Relaxed crystal structures

MgNiGa4 (Cmcm), relaxed in r2SCAN:
{"group": "Cmcm", "cell": {"a": 3.849, "b": 14.149, "c": 7.072}, "sites": [["Mg", "4c", 0, 0.37, 0.25], ["Ni", "4c", 0, 0.7337, 0.25], ["Ga", "4a", 0, 0, 0], ["Ga", "4c", 0, 0.5654, 0.25], ["Ga", "8f", 0, 0.1847, 0.0531]]}

CuZnGa4 (I4/mcm), relaxed in r2SCAN:
{"group": "I4/mcm", "cell": {"a": 6.23, "c": 9.88}, "sites": [["Cu", "4a", 0, 0, 0.25], ["Zn", "4c", 0, 0, 0], ["Ga", "16l", 0.151, 0.651, 0.1384]]}

CuZnGa4 (P4/mmm), relaxed in r2SCAN:
{"group": "P4/mmm", "cell": {"a": 2.879, "c": 11.762}, "sites": [["Cu", "1a", 0, 0, 0], ["Zn", "1b", 0, 0, 0.5], ["Ga", "2h", 0.5, 0.5, 0.1335], ["Ga", "2h", 0.5, 0.5, 0.3459]]}

CuZnGa4 (Pmma), relaxed in r2SCAN:
{"group": "Pmma", "cell": {"a": 4.059, "b": 5.873, "c": 8.113}, "sites": [["Cu", "2e", 0.25, 0, 0.1258], ["Zn", "2e", 0.25, 0, 0.6272], ["Ga", "4k", 0.25, 0.2857, 0.8837], ["Ga", "4k", 0.25, 0.2899, 0.3666]]}
